Relaxed surfaces of YFe2B2 (I4/mmm)

Miller indices refer to the conventional cell with roughly a = 3.5 Å, c = 9.6 Å. A slab's termination, or an adsorbate's site, needn't be the most stable one. Unless it was free, the lattice is the bulk crystal's, which may come from another functional.

A (001) slab (12 B, 12 Fe and 6 Y atoms, net moment 17.4 μB), relaxed in r2SCAN:
30
Lattice="4.8945 0 0 0 4.8945 0 0 0 30.2322" pbc="T T F"
Y 0 0 7.86
B 2.447 0 9.078
B 0 2.447 9.082
Fe 1.242 1.241 10.131
Fe 3.653 1.241 10.131
Fe 1.242 3.654 10.131
Fe 3.653 3.654 10.131
B 0 0 11.209
B 2.447 2.447 11.281
Y 2.447 0 12.625
Y 0 2.447 12.615
B 0 0 13.969
B 2.447 2.447 13.981
Fe 1.218 1.224 15.116
Fe 3.676 1.224 15.116
Fe 1.218 3.671 15.116
Fe 3.676 3.671 15.116
B 2.447 0 16.252
B 0 2.447 16.263
Y 0 0 17.617
Y 2.447 2.447 17.607
B 2.447 0 18.951
B 0 2.447 19.023
Fe 1.242 1.207 20.102
Fe 3.653 1.207 20.102
Fe 1.242 3.688 20.102
Fe 3.653 3.688 20.102
B 0 0 21.15
B 2.447 2.447 21.155
Y 0 2.447 22.372

A (001) slab (6 B, 6 Fe and 3 Y atoms, net moment 8.7 μB), relaxed in r2SCAN with the first 5 atoms held:
15
Lattice="3.4609 0 0 0 3.4609 0 0 0 28.9051" pbc="T T F"
Y 1.73 1.73 12.627
B 0 0 13.955
Fe 1.73 0 15.116
Fe 0 1.73 15.116
B 1.73 1.73 16.278
Y 0 0 7.727
B 1.73 1.73 8.894
Fe 1.73 0 10.128
Fe 0 1.73 10.128
B 0 0 11.32
Y 0 0 17.645
B 1.73 1.73 19.069
Fe 1.73 0 20.106
Fe 0 1.73 20.106
B 0 0 20.961

A (105) slab (28 B, 28 Fe and 14 Y atoms, net moment 45.7 μB), relaxed in r2SCAN:
70
Lattice="6.9219 0 0 -1.7305 9.9819 0 0 0 27.3805" pbc="T T F"
Y 0.004 0.242 7.859
B 1.706 2.412 8.302
B 5.217 2.398 8.293
Fe 1.757 4.445 8.288
Fe 5.165 4.427 8.274
Fe -0.001 2.94 9.044
Fe 3.463 2.889 9.021
Y 1.729 7.188 9.238
Y 5.192 7.075 9.329
B 0.022 5.041 9.437
B 3.441 5.046 9.45
B -0.054 9.176 9.682
B 3.516 9.176 9.684
Fe 1.739 1.228 9.86
Fe 5.182 1.228 9.858
Fe 1.731 9.708 10.638
Fe 5.191 9.724 10.726
B -0.002 1.797 10.792
B 3.462 1.777 10.766
B 0.015 6.035 11.087
B 3.446 6.03 11.084
Y 1.739 3.919 11.204
Y 5.183 3.924 11.191
Fe -0.006 8.172 11.507
Fe 3.467 8.171 11.509
Fe 1.731 6.7 12.273
Fe 5.192 6.707 12.292
B 1.729 8.775 12.477
B 5.192 8.807 12.545
Y 1.744 0.973 12.856
Y 5.177 0.975 12.857
B -0.003 3.161 13.21
Fe -0.009 5.243 13.168
Fe 3.47 5.252 13.171
B 3.464 3.183 13.251
B 1.728 5.763 14.13
Fe 1.721 3.694 14.209
Fe 5.201 3.703 14.212
B 5.194 5.785 14.17
Y 0.014 7.971 14.523
Y 3.447 7.973 14.525
B -0.001 0.139 14.835
B 3.462 0.171 14.903
Fe 0 2.239 15.089
Fe 3.461 2.246 15.107
Fe 1.724 0.775 15.871
Fe 5.197 0.774 15.874
Y 0.009 5.022 16.189
Y 3.452 5.027 16.177
B 1.745 2.915 16.297
B 5.176 2.911 16.293
B 5.193 7.149 16.589
B 1.73 7.169 16.615
Fe 1.73 9.22 16.742
Fe 5.192 9.204 16.654
Fe 0.009 7.717 17.522
Fe 3.453 7.717 17.521
B -0.055 9.752 17.697
B 3.515 9.752 17.698
B 1.75 3.9 17.931
B 5.17 3.904 17.943
Y 3.462 1.758 18.142
Y 0 1.87 18.051
Fe 5.193 6.006 18.336
Fe 1.728 6.057 18.359
Fe 0.027 4.519 19.106
Fe 3.434 4.501 19.092
B -0.025 6.548 19.087
B 3.485 6.534 19.079
Y 5.188 8.704 19.521

A (103) slab (10 B, 10 Fe and 5 Y atoms, net moment 18.1 μB), relaxed in r2SCAN:
25
Lattice="3.4609 0 0 -1.7305 7.192 0 0 0 26.0785" pbc="T T F"
Fe 1.73 1.959 7.809
Y 1.73 4.878 8.215
B 0 7.124 8.229
B 0 2.869 8.762
Fe 0 0.651 8.857
B 0 4.174 10.143
Fe 0 6.361 10.065
Y 1.73 2.149 10.739
B 1.73 7.176 10.837
Fe 1.73 5.109 11.153
Fe 0 3.918 12.36
B 0 1.909 12.885
Y 0 6.889 13.039
B 1.73 4.678 13.193
Fe 1.73 2.669 13.719
Fe 0 1.478 14.926
B 1.73 6.603 15.241
Y 0 4.438 15.339
B 1.73 2.413 15.935
Fe 1.73 0.225 16.014
Fe 1.73 5.936 17.222
B 1.73 3.718 17.317
B 0 6.654 17.849
Y 0 1.709 17.864
Fe 0 4.628 18.27

A (104) slab (22 B, 22 Fe and 11 Y atoms, net moment 37.5 μB), relaxed in r2SCAN with the first 20 atoms held:
55
Lattice="3.4609 0 0 0 17.0513 0 0 0 26.413" pbc="T T F"
B 1.73 6.442 11.624
Fe 1.73 4.359 11.691
Y 0 8.622 11.691
Fe 1.73 12.884 11.691
B 1.73 10.801 11.758
B 0 13.563 12.634
Fe 0 2.954 12.701
Fe 0 11.48 12.701
Y 1.73 15.742 12.701
B 0 0.871 12.769
B 1.73 3.632 13.644
Fe 1.73 1.549 13.712
Y 0 5.812 13.712
Fe 1.73 10.075 13.712
B 1.73 7.991 13.779
Fe 0 0.144 14.722
Fe 0 8.67 14.722
B 0 10.753 14.655
Y 1.73 12.932 14.722
B 0 15.112 14.789
Y 0 14.541 7.71
Fe 1.73 1.586 7.911
B 1.73 16.554 7.939
Y 1.73 4.482 8.622
Fe 0 0.208 8.775
Fe 0 8.559 8.768
B 0 2.42 8.937
B 0 6.532 8.927
B 1.73 9.283 9.594
Fe 1.73 7.194 9.719
Y 0 11.454 9.666
B 1.73 13.621 9.669
Fe 1.73 15.734 9.778
B 0 3.564 10.536
Fe 0 14.301 10.677
B 0 16.417 10.672
Y 1.73 1.513 10.786
Fe 0 5.706 10.755
Y 0 3.036 15.665
Fe 1.73 15.832 15.665
Fe 1.73 7.239 15.752
B 1.73 0.929 15.882
B 1.73 5.223 15.972
B 0 7.835 16.517
Y 1.73 10.047 16.7
Fe 0 14.275 16.72
Fe 0 5.85 16.815
B 0 12.187 16.786
B 1.73 14.894 17.422
B 1.73 1.999 17.46
Fe 1.73 4.183 17.73
Fe 1.73 12.869 17.685
Y 0 17.016 17.738
B 0 4.688 18.402
Fe 0 2.685 18.586
